Relaxed structures from a DFT study of N on O's site in a stack of monoclinic HfO2(010) between TiN(001) electrodes

They can include metastable forms and reference structures, such as a clean host or a free molecule. Learned potentials proposed many of the starting structures, and made any amorphous part.

A periodic cell (Hf56N61O111Ti60), relaxed in HSE06:
288
Lattice="10.59 0 0 3.6134 10.0883 0 0.1023 0.1834 29.9502" pbc="T T T"
N 10.055 4.484 0.025
Ti 3.897 5.834 0.034
Ti 10.384 6.578 0.013
Ti 8.646 9.089 0.032
N 6.574 9.485 0.05
N 9.406 0.243 0.096
Ti 7.362 0.667 0.073
N 5.292 1.09 0.1
Ti 3.294 1.368 0.057
Ti 9.676 2.364 0.114
Ti 5.71 3.192 0.092
Ti 12.055 4.136 0.103
Ti 8.025 4.903 0.069
N 5.951 5.308 0.062
N 12.409 6.164 0.052
Ti 6.273 7.406 0.076
N 10.704 8.666 0.107
Ti 4.464 9.817 0.106
Ti 12.689 8.253 0.214
N 3.26 1.514 2.095
Ti 1.207 1.936 2.119
N 9.74 2.378 2.135
N 5.633 3.206 2.124
Ti 3.575 3.641 2.086
N 1.52 4.039 2.123
Ti 10.066 4.487 2.126
N 8 4.893 2.122
Ti 5.945 5.313 2.139
N 3.892 5.725 2.111
N 10.366 6.574 2.134
N 6.267 7.397 2.127
Ti 4.223 7.814 2.111
N 8.614 9.087 2.144
N 4.503 9.925 2.141
Ti 9.42 0.294 2.173
N 7.37 0.686 2.152
Ti 5.306 1.086 2.183
Ti 7.688 2.801 2.152
Ti 12.412 6.127 2.172
Ti 8.313 6.994 2.159
N 12.726 8.255 2.161
Ti 10.642 8.668 2.192
Ti 6.58 9.49 2.153
N 5.319 1.106 4.241
Ti 3.252 1.533 4.221
N 1.209 1.949 4.208
Ti 9.748 2.368 4.215
N 7.689 2.796 4.239
Ti 5.629 3.232 4.206
N 3.579 3.628 4.208
Ti 1.522 4.059 4.196
N 10.057 4.482 4.243
Ti 8.007 4.9 4.25
N 5.947 5.31 4.235
Ti 3.9 5.726 4.241
N 12.426 6.156 4.243
Ti 6.25 7.399 4.247
N 4.204 7.829 4.232
N 6.564 9.508 4.245
Ti 4.492 9.923 4.234
N 9.427 0.274 4.254
Ti 7.39 0.687 4.283
Ti 10.369 6.581 4.287
N 8.314 6.994 4.253
Ti 12.734 8.272 4.259
N 10.676 8.682 4.273
Ti 8.632 9.073 4.275
Ti 5.313 1.129 6.298
N 3.263 1.529 6.324
Ti 1.229 1.974 6.277
N 9.748 2.389 6.311
Ti 7.676 2.815 6.316
Ti 3.571 3.625 6.31
N 1.534 4.061 6.317
Ti 5.948 5.3 6.337
N 3.896 5.726 6.339
Ti 12.44 6.154 6.321
N 6.26 7.402 6.347
Ti 4.211 7.819 6.331
N 12.746 8.267 6.333
N 4.514 9.943 6.32
Ti 9.451 0.301 6.359
N 7.382 0.707 6.375
N 5.628 3.213 6.354
Ti 10.07 4.488 6.385
N 8 4.9 6.352
N 10.375 6.59 6.357
Ti 8.305 6.99 6.352
Ti 10.676 8.682 6.387
N 8.623 9.102 6.36
Ti 6.566 9.506 6.364
N 1.216 1.98 8.326
Ti 9.796 2.436 8.346
Ti 7.353 0.832 8.41
N 5.319 1.105 8.412
Ti 3.25 1.556 8.372
N 7.675 2.82 8.417
N 3.567 3.612 8.413
Ti 1.6 4.054 8.384
Ti 7.949 4.85 8.387
Ti 3.901 5.734 8.394
Ti 10.399 6.58 8.381
Ti 6.216 7.38 8.404
N 4.21 7.826 8.423
Ti 12.824 8.232 8.355
Ti 8.607 9.15 8.368
Ti 4.515 9.944 8.354
N 9.457 0.336 8.502
Ti 5.585 3.148 8.459
N 10.076 4.517 8.541
N 5.955 5.276 8.549
N 12.448 6.186 8.454
N 8.324 7.007 8.489
N 6.565 9.504 8.537
N 10.677 8.709 8.568
O 3.118 1.413 10.435
O 9.838 2.519 10.415
O 7.562 0.616 10.531
O 5.253 3.183 10.527
O 1.609 4.106 10.479
O 8.016 5.026 10.544
O 4.05 5.593 10.516
O 6.335 7.427 10.475
O 12.723 8.459 10.458
O 4.475 9.918 10.515
O 10.274 6.646 10.552
Hf 10.236 4.451 10.72
Hf 10.675 8.83 10.737
O 8.612 8.967 10.663
Hf 6.4 9.544 10.744
Hf 9.604 0.614 10.76
Hf 8.223 6.977 11.123
Hf 5.965 4.877 11.15
Hf 3.264 3.152 11.34
Hf 2.927 6.919 11.413
O 4.335 4.407 12.748
O 6.78 6.214 12.686
O 4.088 7.768 12.661
O 9.701 1.157 12.761
O 6.932 3.731 12.761
O 9.764 4.252 12.767
O 12.325 6.097 12.778
O 11.514 8.851 12.789
O 6.638 9.107 12.785
O 4.084 1.763 12.905
O 9.17 6.914 12.916
O 1.882 3.28 12.973
Hf 10.733 2.768 13.846
Hf 5.469 2.948 13.854
Hf 5.628 7.44 13.862
Hf 8.197 5.108 13.982
Hf 10.93 7.187 13.97
Hf 2.761 4.902 14.242
Hf 3.815 0.215 14.272
Hf 12.669 10.032 14.313
O 5.617 1.138 14.788
O 4.46 6.083 14.879
O 10.728 1.097 14.99
O 9.636 6.098 15.178
O 9.385 3.605 15.26
O 6.788 3.873 15.32
O 7.014 6.417 15.326
O 11.195 8.724 15.338
O 5.928 8.836 15.304
O 4.117 3.65 15.376
O 1.418 3.683 15.388
N 12.292 6.266 15.409
O 3.209 8.821 15.441
O 8.492 8.963 15.426
O 8.101 1.116 15.603
O 2.787 1.178 15.662
Hf 5.504 5.132 16.381
Hf 10.819 5.082 16.431
Hf 4.68 10.107 16.408
Hf 9.999 10.116 16.363
Hf 8.127 2.84 16.786
Hf 12.592 7.812 16.833
Hf 7.339 7.921 16.806
Hf 2.821 2.817 16.89
O 6.403 1.792 17.449
O 5.621 6.831 17.485
O 1.139 1.746 17.555
O 10.935 6.76 17.629
O 4.275 4.213 17.874
O 6.915 4.233 17.93
O 9.534 4.173 17.873
O 3.469 9.247 17.934
O 6.132 9.258 17.929
O 8.769 9.256 17.92
O 11.39 9.25 17.933
O 1.626 4.202 17.989
O 8.261 6.785 18.232
O 3.794 1.768 18.323
O 9.046 1.755 18.28
O 2.999 6.759 18.254
Hf 5.52 2.837 18.978
Hf 10.773 2.828 19
Hf 4.678 7.864 18.989
Hf 9.961 7.869 18.998
Hf 2.926 5.084 19.445
Hf 8.201 5.071 19.418
Hf 7.387 10.128 19.426
Hf 12.656 10.132 19.412
O 5.504 1.119 20.114
O 10.75 1.114 20.099
O 4.64 6.144 20.107
O 9.895 6.152 20.138
O 5.935 8.773 20.443
O 1.488 3.709 20.479
O 6.795 3.701 20.461
O 9.423 3.694 20.542
O 3.291 8.748 20.54
O 11.23 8.763 20.477
O 4.151 3.711 20.562
O 8.593 8.763 20.567
O 2.85 1.105 20.905
O 8.139 1.103 20.95
O 7.251 6.164 20.854
O 12.589 6.17 20.902
Hf 5.588 5.091 21.584
Hf 10.864 5.102 21.567
Hf 4.711 10.195 21.567
Hf 10.025 10.175 21.606
Hf 2.871 2.8 22.039
Hf 7.291 7.862 21.985
Hf 12.608 7.895 22.01
Hf 8.205 2.804 22.1
O 1.148 1.811 22.7
O 5.571 6.831 22.705
O 6.458 1.755 22.831
O 10.927 6.789 22.753
O 9.593 4.29 23.026
O 3.429 9.35 23.036
O 1.732 4.209 23.113
O 4.304 4.234 23.106
O 6.929 4.203 23.105
O 6.113 9.288 23.065
O 8.72 9.304 23.102
O 11.392 9.257 23.112
O 8.253 6.821 23.421
O 3.738 1.795 23.605
O 9.26 1.79 23.555
O 2.953 6.92 23.567
Hf 4.693 8.068 24.142
Hf 10.868 3.005 24.216
Hf 9.93 7.872 24.167
Hf 5.454 2.872 24.273
Hf 2.987 5.177 24.541
Hf 8.16 5.122 24.597
Hf 7.348 10.039 24.611
Hf 12.593 10.072 24.645
O 5.191 1.218 25.532
O 11.861 4.804 25.482
O 4.713 6.555 25.543
O 9.365 3.763 25.641
O 6.79 3.886 25.62
O 9.602 6.327 25.592
O 8.559 8.7 25.612
O 11.131 8.863 25.568
O 5.855 9.037 25.608
O 0.927 1.873 25.684
O 4.136 3.959 25.741
O 3.297 8.861 25.677
O 7.98 1.311 25.803
Hf 9.997 10.134 26.641
Hf 6.021 5.424 26.916
Hf 10.517 4.857 27.049
Hf 7.904 2.856 27.237
Hf 8.479 7.255 27.241
Hf 4.59 8.15 27.189
Hf 1.153 1.835 27.676
Hf 3.705 3.766 27.811
O 8.115 5.056 27.754
O 6.43 7.354 27.77
O 3.177 1.836 27.868
O 9.866 2.807 27.918
O 5.824 3.529 27.924
O 1.628 4.045 27.917
O 4.127 5.936 27.884
O 10.363 6.64 27.957
O 8.906 9.14 28.013
O 4.499 9.984 27.966
O 7.302 1.084 28.088
N 4.275 8.005 29.816
N 1.278 2.073 29.928
N 7.797 2.985 29.93
N 3.681 3.809 29.921
N 8.414 7.163 29.92

A periodic cell (Hf56N61O111Ti60), relaxed in HSE06:
288
Lattice="10.59 0 0 3.6134 10.0883 0 0.1023 0.1834 29.9502" pbc="T T T"
N 10.049 4.489 0.038
Ti 3.893 5.84 0.026
Ti 10.372 6.582 0.005
Ti 8.638 9.097 0.028
N 6.569 9.49 0.049
N 9.399 0.248 0.101
Ti 7.357 0.677 0.071
N 5.287 1.095 0.1
Ti 3.285 1.376 0.056
Ti 9.669 2.367 0.117
Ti 5.705 3.193 0.093
Ti 12.049 4.141 0.107
Ti 8.02 4.9 0.063
N 5.944 5.312 0.07
N 12.403 6.167 0.06
Ti 6.27 7.411 0.075
N 10.699 8.666 0.113
Ti 4.465 9.821 0.11
Ti 12.683 8.257 0.221
N 3.251 1.518 2.097
Ti 1.202 1.941 2.126
N 9.731 2.381 2.14
N 5.622 3.21 2.126
Ti 3.564 3.651 2.096
N 1.509 4.044 2.13
Ti 10.057 4.491 2.133
N 7.992 4.897 2.127
Ti 5.939 5.316 2.135
N 3.882 5.731 2.116
N 10.358 6.574 2.141
N 6.258 7.399 2.13
Ti 4.216 7.81 2.128
N 8.606 9.09 2.143
N 4.494 9.925 2.14
Ti 9.408 0.295 2.173
N 7.361 0.687 2.153
Ti 5.294 1.088 2.184
Ti 7.676 2.802 2.157
Ti 12.4 6.13 2.168
Ti 8.305 6.998 2.156
N 12.718 8.255 2.166
Ti 10.632 8.665 2.201
Ti 6.576 9.49 2.154
N 9.412 0.276 4.25
N 5.306 1.112 4.242
Ti 3.243 1.535 4.225
N 1.196 1.95 4.206
Ti 9.728 2.376 4.224
N 7.674 2.797 4.243
Ti 5.624 3.237 4.207
N 3.566 3.63 4.212
Ti 1.5 4.068 4.21
N 5.934 5.309 4.235
N 4.191 7.829 4.235
N 6.554 9.513 4.241
Ti 4.482 9.922 4.229
Ti 7.379 0.703 4.284
N 10.041 4.48 4.252
Ti 7.994 4.893 4.267
Ti 3.885 5.731 4.259
N 12.413 6.155 4.26
Ti 10.351 6.567 4.316
N 8.3 6.994 4.252
Ti 6.24 7.394 4.25
Ti 12.72 8.262 4.262
N 10.661 8.684 4.273
Ti 8.616 9.077 4.269
Ti 5.298 1.127 6.296
N 3.246 1.532 6.319
Ti 1.212 1.978 6.267
N 9.727 2.384 6.315
Ti 7.652 2.804 6.319
Ti 3.554 3.624 6.313
N 1.513 4.059 6.329
N 3.874 5.731 6.341
N 6.243 7.405 6.338
Ti 4.192 7.821 6.317
N 12.727 8.265 6.335
N 4.501 9.943 6.311
Ti 9.428 0.273 6.353
N 7.365 0.703 6.375
N 5.609 3.216 6.363
Ti 10.057 4.491 6.388
N 7.98 4.895 6.355
Ti 5.919 5.306 6.354
Ti 12.412 6.162 6.375
N 10.355 6.586 6.366
Ti 8.303 6.996 6.358
Ti 10.648 8.684 6.377
N 8.607 9.104 6.356
Ti 6.559 9.508 6.351
N 1.201 1.979 8.337
Ti 9.768 2.352 8.344
Ti 4.511 9.965 8.343
Ti 7.336 0.822 8.413
N 5.304 1.103 8.416
Ti 3.233 1.567 8.364
N 7.652 2.807 8.427
N 3.532 3.626 8.42
Ti 1.551 3.98 8.371
Ti 7.898 4.833 8.384
Ti 3.951 5.709 8.377
Ti 10.303 6.6 8.377
Ti 6.212 7.391 8.39
N 4.19 7.84 8.375
Ti 12.815 8.334 8.359
Ti 8.591 9.153 8.362
N 9.44 0.308 8.512
Ti 5.559 3.164 8.498
N 10.034 4.49 8.544
N 12.43 6.195 8.541
N 8.311 7.003 8.524
N 6.558 9.504 8.518
N 5.926 5.284 8.568
N 10.645 8.702 8.557
O 3.108 1.411 10.421
O 9.856 2.398 10.409
O 7.58 0.623 10.514
O 5.21 3.251 10.531
O 12.12 4.238 10.538
O 6.293 7.426 10.473
O 12.653 8.363 10.491
O 4.48 9.915 10.457
O 7.978 5.037 10.569
O 3.945 5.716 10.556
O 10.364 6.6 10.582
Hf 10.015 4.313 10.747
Hf 12.674 6.311 10.705
O 8.58 8.956 10.657
Hf 6.393 9.549 10.724
Hf 10.641 8.884 10.814
Hf 9.619 0.475 10.868
Hf 8.174 6.985 11.13
Hf 5.832 4.995 11.207
Hf 3.266 3.079 11.43
O 4.327 4.398 12.727
O 12.306 6.109 12.744
O 6.629 6.353 12.71
O 6.583 9.189 12.75
O 9.665 1.198 12.767
O 6.893 3.849 12.755
O 9.711 4.202 12.764
O 11.329 8.894 12.756
O 4.095 1.77 12.899
O 9.115 6.883 12.893
O 1.857 3.265 12.96
O 3.693 8.586 13.126
Hf 5.297 7.713 13.775
Hf 10.717 2.744 13.884
Hf 5.498 2.965 13.869
Hf 10.944 7.173 13.938
Hf 8.115 5.198 13.985
Hf 2.762 4.95 14.197
Hf 12.946 9.816 14.216
Hf 3.857 0.193 14.287
O 5.669 1.136 14.746
O 4.484 6.135 14.795
O 10.883 1.011 14.914
O 9.683 6.075 15.121
O 9.449 3.595 15.302
O 4.148 3.696 15.346
O 6.809 3.839 15.307
O 11.334 8.697 15.289
O 5.991 8.841 15.283
O 1.463 3.683 15.376
O 7.104 6.343 15.438
N 12.322 6.265 15.404
O 8.575 8.939 15.387
O 8.231 1.062 15.608
O 2.894 1.172 15.706
O 3.34 8.797 15.681
Hf 5.549 5.172 16.344
Hf 10.12 10.115 16.293
Hf 10.834 5.061 16.415
Hf 4.758 10.119 16.483
Hf 8.172 2.778 16.753
Hf 7.397 7.91 16.784
Hf 2.867 2.855 16.873
Hf 12.611 7.78 16.855
O 6.434 1.77 17.414
O 1.165 1.787 17.542
O 5.631 6.858 17.47
O 10.923 6.748 17.61
O 4.307 4.231 17.858
O 6.938 4.228 17.914
O 9.567 4.177 17.882
O 11.445 9.233 17.933
O 6.195 9.264 17.919
O 8.826 9.26 17.89
O 1.659 4.223 17.99
O 3.557 9.312 18.066
O 3.82 1.795 18.331
O 9.072 1.764 18.312
O 3.022 6.778 18.293
O 8.273 6.8 18.254
Hf 5.564 2.844 18.942
Hf 10.801 2.842 19.006
Hf 4.725 7.868 19.002
Hf 9.991 7.879 18.985
Hf 2.961 5.084 19.447
Hf 8.229 5.066 19.395
Hf 7.443 10.141 19.405
Hf 12.705 10.13 19.416
O 5.556 1.123 20.093
O 10.783 1.141 20.127
O 4.674 6.142 20.115
O 9.925 6.157 20.135
O 5.98 8.78 20.44
O 1.522 3.714 20.486
O 6.829 3.698 20.454
O 11.267 8.765 20.48
O 4.188 3.71 20.559
O 9.454 3.704 20.552
O 3.336 8.752 20.59
O 8.631 8.772 20.565
O 2.892 1.103 20.908
O 7.285 6.159 20.857
O 12.62 6.169 20.915
O 8.175 1.102 20.972
Hf 5.62 5.087 21.575
Hf 10.886 5.114 21.561
Hf 4.745 10.198 21.567
Hf 10.058 10.181 21.593
Hf 2.9 2.803 22.027
Hf 7.322 7.862 21.969
Hf 12.635 7.901 22.009
Hf 8.232 2.81 22.088
O 1.181 1.812 22.71
O 5.6 6.831 22.704
O 6.476 1.759 22.829
O 10.95 6.79 22.762
O 9.619 4.297 23.036
O 1.758 4.208 23.118
O 4.331 4.234 23.107
O 6.955 4.202 23.106
O 6.144 9.284 23.065
O 8.749 9.309 23.102
O 11.417 9.259 23.118
O 3.459 9.365 23.061
O 8.276 6.828 23.424
O 3.762 1.799 23.608
O 9.283 1.797 23.561
O 2.981 6.924 23.572
Hf 4.721 8.065 24.128
Hf 10.889 3.003 24.203
Hf 9.954 7.878 24.162
Hf 5.479 2.869 24.262
Hf 3.004 5.176 24.529
Hf 8.179 5.125 24.586
Hf 7.373 10.042 24.599
Hf 12.614 10.077 24.64
O 5.209 1.222 25.536
O 11.882 4.815 25.488
O 4.737 6.565 25.549
O 9.376 3.767 25.647
O 6.802 3.897 25.621
O 9.617 6.33 25.598
O 8.576 8.703 25.615
O 11.15 8.867 25.573
O 5.87 9.047 25.609
O 0.934 1.882 25.694
O 4.15 3.972 25.749
O 3.31 8.86 25.683
O 7.99 1.316 25.804
Hf 10.01 10.134 26.64
Hf 6.025 5.429 26.91
Hf 10.53 4.866 27.033
Hf 7.912 2.861 27.224
Hf 8.482 7.257 27.231
Hf 4.609 8.173 27.16
Hf 1.15 1.842 27.675
Hf 3.708 3.772 27.803
O 8.113 5.06 27.765
O 6.436 7.356 27.778
O 3.175 1.843 27.881
O 9.867 2.811 27.927
O 5.823 3.534 27.931
O 1.628 4.047 27.928
O 4.129 5.938 27.896
O 10.362 6.642 27.965
O 8.91 9.143 28.017
O 4.497 9.99 27.976
O 7.307 1.093 28.092
N 4.269 8.01 29.841
N 1.272 2.078 29.939
N 7.792 2.988 29.941
N 3.676 3.815 29.925
N 8.41 7.164 29.931

A periodic cell (Hf56N60O112Ti60), relaxed in HSE06:
288
Lattice="10.59 0 0 3.6134 10.0883 0 0.1023 0.1834 29.9502" pbc="T T T"
N 10.054 4.486 0.017
Ti 3.895 5.835 0.038
Ti 10.386 6.579 0.02
Ti 8.647 9.092 0.041
N 6.574 9.484 0.048
N 9.405 0.246 0.095
Ti 7.36 0.667 0.079
N 5.293 1.091 0.099
Ti 3.292 1.368 0.063
Ti 9.677 2.362 0.118
Ti 5.711 3.19 0.097
Ti 12.053 4.139 0.105
Ti 8.027 4.906 0.075
N 5.95 5.309 0.061
N 12.409 6.165 0.05
Ti 6.271 7.408 0.077
N 10.704 8.668 0.105
Ti 4.464 9.817 0.107
Ti 12.689 8.255 0.212
N 3.26 1.516 2.099
Ti 1.209 1.937 2.121
N 9.741 2.38 2.135
Ti 7.686 2.804 2.15
N 5.632 3.209 2.128
Ti 3.575 3.642 2.083
N 1.519 4.042 2.125
Ti 10.066 4.49 2.122
N 8 4.896 2.124
Ti 5.945 5.316 2.141
N 3.892 5.726 2.114
N 10.366 6.576 2.135
N 6.268 7.398 2.13
Ti 4.223 7.816 2.097
N 8.614 9.089 2.147
N 4.504 9.928 2.142
Ti 9.422 0.296 2.173
N 7.372 0.688 2.154
Ti 5.304 1.091 2.183
Ti 12.413 6.128 2.171
Ti 8.314 6.995 2.158
N 12.727 8.258 2.16
Ti 10.644 8.669 2.19
Ti 6.58 9.493 2.151
N 5.319 1.11 4.242
Ti 3.252 1.538 4.22
N 1.209 1.953 4.21
Ti 9.749 2.371 4.21
N 7.69 2.8 4.238
Ti 5.628 3.236 4.209
N 3.579 3.632 4.212
Ti 1.523 4.062 4.197
N 10.058 4.486 4.245
N 5.948 5.313 4.238
Ti 3.9 5.729 4.244
N 12.427 6.16 4.244
N 4.204 7.832 4.23
N 6.566 9.512 4.247
Ti 4.494 9.925 4.233
N 9.429 0.278 4.255
Ti 7.391 0.692 4.286
Ti 8.008 4.904 4.25
Ti 10.368 6.586 4.285
N 8.315 6.997 4.255
Ti 6.25 7.402 4.254
Ti 12.738 8.276 4.258
N 10.677 8.685 4.275
Ti 8.632 9.077 4.273
Ti 5.315 1.13 6.303
N 3.262 1.534 6.322
Ti 1.226 1.979 6.278
N 9.749 2.395 6.308
Ti 7.679 2.818 6.318
Ti 3.567 3.631 6.32
N 1.535 4.066 6.316
Ti 5.947 5.307 6.341
N 3.897 5.731 6.339
Ti 12.442 6.161 6.322
N 6.261 7.406 6.346
Ti 4.212 7.822 6.337
N 12.747 8.272 6.332
N 4.516 9.947 6.319
Ti 9.45 0.307 6.362
N 7.383 0.713 6.37
N 5.628 3.219 6.355
Ti 10.075 4.493 6.396
N 8.001 4.907 6.351
N 10.377 6.595 6.355
Ti 8.308 6.999 6.356
Ti 10.676 8.69 6.394
N 8.624 9.107 6.355
Ti 6.569 9.511 6.373
N 1.217 1.986 8.329
Ti 9.8 2.446 8.345
Ti 7.355 0.851 8.401
N 5.317 1.114 8.42
Ti 3.25 1.561 8.368
N 7.678 2.83 8.422
Ti 5.586 3.149 8.448
N 3.568 3.616 8.433
Ti 1.597 4.063 8.38
Ti 7.955 4.85 8.383
Ti 3.896 5.742 8.389
Ti 10.403 6.582 8.38
Ti 6.212 7.381 8.398
N 4.212 7.83 8.432
Ti 12.837 8.235 8.353
Ti 8.599 9.165 8.366
Ti 4.516 9.951 8.352
N 9.456 0.341 8.505
N 10.077 4.526 8.539
N 12.449 6.193 8.462
N 8.33 7.015 8.511
N 6.561 9.509 8.538
N 5.957 5.278 8.579
N 10.68 8.722 8.559
O 3.107 1.419 10.446
O 9.851 2.527 10.429
O 7.563 0.638 10.541
O 1.614 4.145 10.509
O 4.041 5.594 10.532
O 6.334 7.413 10.485
O 12.721 8.464 10.474
O 4.473 9.916 10.527
O 5.257 3.196 10.554
O 8.028 5.033 10.551
O 10.292 6.661 10.581
Hf 9.604 0.619 10.729
Hf 10.226 4.46 10.689
Hf 10.666 8.851 10.676
O 8.601 8.983 10.669
Hf 6.395 9.545 10.721
Hf 5.973 4.912 11.099
Hf 8.229 6.993 11.098
Hf 3.273 3.166 11.302
Hf 2.886 6.901 11.407
O 6.774 6.207 12.686
O 4.07 7.733 12.653
O 9.7 1.168 12.765
O 6.941 3.74 12.762
O 9.765 4.267 12.778
O 4.313 4.408 12.776
O 11.493 8.866 12.808
O 6.616 9.101 12.793
O 4.091 1.754 12.902
O 12.322 6.116 12.864
O 9.146 6.953 12.93
O 1.901 3.285 12.993
Hf 10.726 2.771 13.826
Hf 5.478 2.934 13.831
Hf 5.621 7.441 13.844
Hf 10.882 7.217 13.921
Hf 8.18 5.094 13.963
Hf 2.798 4.866 14.216
Hf 3.811 0.211 14.256
Hf 12.667 10.031 14.294
O 5.619 1.129 14.785
O 4.431 6.091 14.905
O 10.727 1.1 14.99
O 9.691 6.071 15.157
O 9.391 3.588 15.275
O 6.788 3.861 15.316
O 7.019 6.406 15.323
O 5.921 8.825 15.307
O 4.121 3.634 15.372
O 1.423 3.752 15.387
O 12.31 6.275 15.438
O 11.201 8.682 15.355
O 3.201 8.805 15.426
O 8.49 8.952 15.412
O 8.097 1.092 15.599
O 2.781 1.18 15.651
Hf 5.511 5.125 16.38
Hf 4.683 10.107 16.396
Hf 9.99 10.103 16.351
Hf 10.782 5.05 16.471
Hf 8.119 2.818 16.783
Hf 7.336 7.916 16.802
Hf 2.826 2.808 16.892
Hf 12.61 7.869 16.868
O 6.4 1.774 17.445
O 1.139 1.748 17.547
O 5.632 6.819 17.493
O 10.952 6.763 17.594
O 4.278 4.205 17.868
O 6.921 4.217 17.927
O 9.539 4.166 17.865
O 3.459 9.235 17.918
O 8.773 9.243 17.911
O 11.403 9.243 17.937
O 6.128 9.255 17.927
O 1.626 4.206 17.98
O 3.003 6.748 18.231
O 8.274 6.768 18.215
O 3.793 1.76 18.319
O 9.045 1.751 18.282
Hf 5.521 2.829 18.983
Hf 10.777 2.816 19.011
Hf 4.683 7.858 18.993
Hf 9.961 7.857 18.997
Hf 2.929 5.079 19.449
Hf 8.194 5.066 19.427
Hf 7.388 10.121 19.431
Hf 12.652 10.137 19.434
O 5.506 1.109 20.11
O 10.756 1.103 20.095
O 4.639 6.14 20.103
O 9.901 6.139 20.122
O 5.936 8.767 20.439
O 1.491 3.703 20.47
O 6.792 3.698 20.459
O 9.422 3.686 20.532
O 3.29 8.743 20.531
O 11.227 8.762 20.471
O 4.151 3.706 20.557
O 8.594 8.75 20.557
O 7.252 6.162 20.848
O 2.854 1.099 20.903
O 12.59 6.168 20.892
O 8.14 1.102 20.953
Hf 5.588 5.087 21.594
Hf 10.868 5.094 21.571
Hf 4.718 10.188 21.58
Hf 10.025 10.169 21.615
Hf 2.874 2.794 22.048
Hf 7.292 7.857 21.993
Hf 12.611 7.889 22.017
Hf 8.207 2.802 22.114
O 1.148 1.809 22.694
O 5.572 6.829 22.701
O 10.926 6.788 22.742
O 6.458 1.753 22.83
O 9.593 4.284 23.015
O 3.43 9.343 23.033
O 1.732 4.209 23.104
O 4.302 4.23 23.103
O 6.928 4.203 23.104
O 6.113 9.284 23.064
O 8.717 9.297 23.095
O 11.394 9.254 23.108
O 8.256 6.813 23.415
O 3.737 1.788 23.604
O 9.261 1.787 23.554
O 2.951 6.913 23.564
Hf 10.869 3.01 24.229
Hf 9.929 7.866 24.172
Hf 4.691 8.064 24.159
Hf 5.45 2.87 24.286
Hf 8.156 5.123 24.61
Hf 2.989 5.173 24.552
Hf 7.343 10.034 24.622
Hf 12.595 10.071 24.656
O 5.191 1.212 25.531
O 11.854 4.794 25.474
O 4.702 6.54 25.539
O 9.366 3.764 25.635
O 6.789 3.879 25.621
O 9.601 6.327 25.589
O 8.559 8.695 25.606
O 11.132 8.86 25.564
O 5.855 9.033 25.606
O 0.922 1.864 25.68
O 4.131 3.942 25.733
O 3.298 8.854 25.678
O 7.986 1.307 25.805
Hf 9.999 10.131 26.646
Hf 6.025 5.422 26.923
Hf 10.514 4.853 27.063
Hf 4.577 8.136 27.223
Hf 7.902 2.853 27.251
Hf 8.482 7.256 27.252
Hf 1.155 1.832 27.683
O 8.116 5.057 27.746
Hf 3.705 3.761 27.822
O 6.428 7.352 27.765
O 3.177 1.833 27.859
O 9.867 2.81 27.913
O 5.825 3.53 27.921
O 1.63 4.046 27.911
O 4.129 5.93 27.876
O 10.364 6.642 27.952
O 8.905 9.14 28.008
O 4.5 9.983 27.959
O 7.3 1.082 28.087
N 4.275 8.004 29.792
N 1.278 2.075 29.924
N 7.798 2.986 29.924
N 3.68 3.807 29.922
N 8.413 7.163 29.915
